Relaxed structures: Pnma PtSi(100) on I41/a HfGeO4(112)

4 cells of PtSi(100) on 2 of HfGeO4(112), with [011] along [1-10]; the film is strained by +2.7% and −2.5% in the plane and −0.1% along its normal. The learned potential PET-MAD placed the film on the substrate, for up to three pairs of terminations. DFT then relaxed up to 6 Å on each side of the interface, with the rest of the substrate held and the rest of the film rigid, and the same atoms of each slab alone.

The interface (28 Ge, 28 Hf, 112 O, 40 Pt and 40 Si atoms), relaxed in r2SCAN+rVV10:
248
Lattice="0 6.8527 0 -12.4987 0 0 0 0 48" pbc="T T F"
O -9.803 5.784 7.101
O -3.554 5.784 7.101
O -7.786 3.279 7.37
O -1.537 3.279 7.37
O -10.025 1.771 7.544
O -3.775 1.771 7.544
O -7.306 0.227 7.726
O -1.057 0.227 7.726
Ge -8.225 1.759 8.092
Ge -1.976 1.759 8.092
O -12.071 4.764 8.081
O -5.821 4.764 8.081
Hf -8.231 5.142 8.146
Hf -1.982 5.142 8.146
Hf -11.173 6.735 8.213
Hf -4.924 6.735 8.213
Ge -11.123 3.243 8.293
Ge -4.874 3.243 8.293
O -11.966 1.866 8.953
O -5.716 1.866 8.953
O -9.751 3.931 9.117
O -3.502 3.931 9.117
O -9.465 6.616 9.372
O -3.216 6.616 9.372
O -8.097 2.028 9.889
O -1.848 2.028 9.889
O -7.803 4.81 10.249
O -1.553 4.81 10.249
O -11.992 6.568 10.235
O -5.743 6.568 10.235
O -11.633 3.599 10.868
O -5.384 3.599 10.868
Hf -6.316 1.688 11.029
Hf -0.067 1.688 11.029
Ge -9.402 0.02 11.101
Ge -3.153 0.02 11.101
Hf -9.381 3.423 11.09
Hf -3.132 3.423 11.09
Ge -6.282 5.102 11.076
Ge -0.033 5.102 11.076
O -10.336 1.508 11.273
O -4.087 1.508 11.273
O -9.928 5.347 11.822
O -3.679 5.347 11.822
O -7.842 0.341 11.862
O -1.592 0.341 11.862
O -7.615 3.101 12.196
O -1.366 3.101 12.196
O -12.41 5.466 12.807
O -6.161 5.466 12.807
O -12.191 1.386 13.142
O -5.941 1.386 13.142
O -10.096 3.226 13.187
O -3.847 3.226 13.187
O -9.738 0.2 13.734
O -3.488 0.2 13.734
Hf -7.514 0 13.934
Hf -1.265 0 13.934
Ge -10.639 1.713 13.934
Ge -4.39 1.713 13.934
Ge -7.514 3.426 13.934
Ge -1.265 3.426 13.934
Hf -10.639 5.139 13.934
Hf -4.39 5.139 13.934
O -8.416 4.939 14.134
O -2.166 4.939 14.134
O -8.057 1.913 14.68
O -1.808 1.913 14.68
O -12.212 3.753 14.726
O -5.963 3.753 14.726
O -11.993 6.526 15.06
O -5.743 6.526 15.06
O -10.531 2.04 15.672
O -4.282 2.04 15.672
O -10.312 4.813 16.007
O -4.063 4.813 16.007
O -8.218 6.652 16.052
O -1.968 6.652 16.052
O -7.859 3.627 16.599
O -1.61 3.627 16.599
Ge -11.885 0 16.799
Ge -5.636 0 16.799
Hf -8.76 1.713 16.799
Hf -2.511 1.713 16.799
Hf -11.885 3.426 16.799
Hf -5.636 3.426 16.799
Ge -8.76 5.139 16.799
Ge -2.511 5.139 16.799
O -6.537 1.513 16.999
O -0.288 1.513 16.999
O -12.428 5.34 17.546
O -6.178 5.34 17.546
O -10.334 0.327 17.591
O -4.084 0.327 17.591
O -10.114 3.099 17.926
O -3.865 3.099 17.926
O -8.653 5.466 18.538
O -2.404 5.466 18.538
O -8.433 1.386 18.873
O -2.184 1.386 18.873
O -6.339 3.226 18.918
O -0.09 3.226 18.918
O -12.23 0.2 19.465
O -5.981 0.2 19.465
Hf -10.007 0 19.664
Hf -3.757 0 19.664
Ge -6.882 1.713 19.664
Ge -0.632 1.713 19.664
Ge -10.007 3.426 19.664
Ge -3.757 3.426 19.664
Hf -6.882 5.139 19.664
Hf -0.632 5.139 19.664
O -10.908 4.939 19.864
O -4.658 4.939 19.864
O -10.549 1.913 20.411
O -4.3 1.913 20.411
O -8.455 3.753 20.456
O -2.206 3.753 20.456
O -8.235 6.526 20.791
O -1.986 6.526 20.791
O -0.524 2.042 21.402
O -6.744 2.072 21.394
O -0.323 4.803 21.718
O -6.546 4.833 21.754
O -4.426 6.637 21.828
O -10.704 6.651 21.777
O -10.35 3.634 22.326
O -4.086 3.655 22.378
Ge -8.163 0.009 22.508
Ge -1.91 0.001 22.525
Hf -4.968 1.72 22.54
Hf -8.134 3.404 22.548
Hf -1.882 3.397 22.537
Ge -11.268 5.13 22.459
Hf -11.229 1.713 22.582
Ge -5.023 5.155 22.601
O -9.035 1.52 22.663
O -2.79 1.519 22.717
O -6.593 0.342 23.235
O -0.359 0.345 23.303
O -2.381 5.332 23.32
O -8.655 5.354 23.299
O -6.298 3.165 23.633
O -0.139 3.102 23.665
O -11.225 5.447 24.185
O -4.892 5.517 24.355
O -10.898 1.372 24.615
O -8.796 3.188 24.646
O -4.672 1.362 24.681
O -2.598 3.158 24.82
Hf -0.008 0.057 25.331
O -8.478 0.216 25.269
Hf -6.396 0.211 25.306
O -2.221 0.21 25.27
Hf -9.446 5.122 25.299
Ge -6.204 3.381 25.36
Ge -12.361 3.559 25.351
Hf -3.007 5.087 25.39
O -0.869 4.98 25.677
Ge -3.201 1.662 25.762
Ge -9.452 1.85 25.79
O -7.221 4.817 25.771
O -10.799 3.714 26.047
O -6.782 1.981 26.134
O -0.456 2.042 26.159
O -4.674 3.898 26.19
O -10.792 6.408 26.371
O -6.264 6.421 27.211
Si -7.213 5.104 27.502
Si -0.842 2.034 27.828
Si -4.374 3.705 27.881
Si -10.575 6.685 27.985
Pt -3.184 1.71 28.212
Pt -9.364 1.917 28.495
Pt -3.085 5.576 28.586
Pt -9.132 5.031 28.705
Pt -0.307 6.813 28.731
Pt -6.435 3.543 28.947
Pt -12.297 3.876 28.948
Pt -5.813 0.642 29.02
Si -2.055 3.679 29.47
Si -8.153 0.237 29.67
Si -11.437 1.835 29.654
Si -5.15 5.408 29.864
Si -2.089 0.138 30.434
Si -8.347 3.552 30.544
Si -11.377 5.358 30.525
Si -5.105 1.989 30.662
Pt -2.818 2.241 31.256
Pt -12.271 0.513 31.547
Pt -9.589 1.691 31.497
Pt -9.155 5.689 31.5
Pt -3.296 5.111 31.57
Pt -0.148 3.397 31.689
Pt -6.014 3.95 31.666
Pt -6.448 6.837 31.677
Si -4.107 0.34 32.513
Si -10.399 3.721 32.525
Si -1.044 5.428 32.531
Si -7.354 2.005 32.565
Si -10.419 0.272 33.363
Si -1.045 1.985 33.363
Si -4.17 3.698 33.363
Si -7.295 5.411 33.363
Pt -3.307 1.672 34.337
Pt -6.432 3.385 34.337
Pt -9.557 5.098 34.337
Pt -0.182 6.812 34.337
Pt -6.022 0.508 34.389
Pt -9.147 2.221 34.389
Pt -12.271 3.934 34.389
Pt -2.897 5.648 34.389
Si -8.284 0.195 35.361
Si -11.408 1.909 35.361
Si -2.034 3.622 35.361
Si -5.159 5.335 35.361
Si -2.064 0.155 36.215
Si -5.188 1.869 36.215
Si -8.313 3.582 36.215
Si -11.438 5.295 36.215
Pt -12.314 0.493 37.088
Pt -2.94 2.206 37.088
Pt -6.064 3.919 37.088
Pt -9.189 5.632 37.088
Pt -9.59 1.652 37.171
Pt -0.216 3.365 37.171
Pt -3.34 5.079 37.171
Pt -6.465 6.792 37.171
Si -4.19 0.273 38.254
Si -7.315 1.987 38.254
Si -10.44 3.7 38.254
Si -1.065 5.413 38.254
Si -10.372 0.287 39.049
Si -0.998 2 39.049
Si -4.123 3.713 39.049
Si -7.248 5.426 39.049
Pt -0.06 0.028 39.907
Pt -3.185 1.742 39.907
Pt -6.309 3.455 39.907
Pt -9.434 5.168 39.907
Pt -6.076 0.515 40.018
Pt -9.201 2.228 40.018
Pt -12.326 3.941 40.018
Pt -2.952 5.654 40.018
Si -8.295 0.221 40.859
Si -11.42 1.934 40.859
Si -2.046 3.647 40.859
Si -5.171 5.36 40.859

The strained slab of Pnma PtSi(100) alone (40 Pt and 40 Si atoms), relaxed in r2SCAN+rVV10:
80
Lattice="0 6.8527 0 -12.4987 0 0 0 0 26.88" pbc="T T F"
Si -10.463 0.329 6.963
Si -1.094 2.031 6.971
Si -4.215 3.755 6.962
Si -7.343 5.459 6.969
Pt -0.184 0.025 7.809
Pt -3.321 1.744 7.806
Pt -6.435 3.452 7.809
Pt -9.569 5.17 7.806
Pt -6.212 0.496 7.977
Pt -9.336 2.216 7.975
Pt -12.463 3.922 7.978
Pt -3.087 5.642 7.975
Si -8.388 0.25 8.796
Si -11.51 1.962 8.798
Si -2.141 3.676 8.795
Si -5.261 5.388 8.798
Si -2.009 0.259 9.57
Si -5.133 1.973 9.573
Si -8.258 3.686 9.571
Si -11.382 5.4 9.572
Pt -12.196 0.576 10.664
Pt -2.821 2.289 10.662
Pt -5.947 4.003 10.664
Pt -9.071 5.716 10.661
Pt -6.346 0.013 10.783
Pt -9.471 1.726 10.782
Pt -0.096 3.439 10.783
Pt -3.221 5.152 10.782
Si -4.111 0.355 11.623
Si -7.236 2.069 11.624
Si -10.36 3.782 11.623
Si -0.987 5.495 11.623
Si -10.414 0.313 12.487
Si -1.04 2.026 12.487
Si -4.165 3.739 12.487
Si -7.29 5.453 12.487
Pt -0.177 0 13.46
Pt -6.017 0.549 13.512
Pt -3.302 1.713 13.46
Pt -9.142 2.263 13.512
Pt -6.427 3.427 13.46
Pt -12.266 3.976 13.512
Pt -9.552 5.14 13.46
Pt -2.892 5.689 13.512
Si -8.278 0.237 14.484
Si -11.403 1.95 14.484
Si -2.029 3.663 14.484
Si -5.154 5.376 14.484
Si -2.059 0.197 15.339
Si -5.183 1.91 15.339
Si -8.308 3.623 15.339
Si -11.433 5.336 15.339
Pt -12.309 0.534 16.212
Pt -2.935 2.247 16.212
Pt -6.059 3.96 16.212
Pt -9.184 5.674 16.212
Pt -9.585 1.694 16.294
Pt -0.21 3.407 16.294
Pt -3.335 5.12 16.294
Pt -6.46 6.833 16.294
Si -4.185 0.315 17.378
Si -7.31 2.028 17.378
Si -10.434 3.741 17.378
Si -1.06 5.454 17.378
Si -10.367 0.328 18.173
Si -0.993 2.041 18.173
Si -4.118 3.755 18.173
Si -7.242 5.468 18.173
Pt -0.055 0.07 19.03
Pt -3.179 1.783 19.03
Pt -6.304 3.496 19.03
Pt -9.429 5.209 19.03
Pt -6.071 0.556 19.141
Pt -9.196 2.269 19.141
Pt -12.32 3.982 19.141
Pt -2.946 5.696 19.141
Si -8.29 0.262 19.983
Si -11.415 1.975 19.983
Si -2.041 3.688 19.983
Si -5.166 5.402 19.983
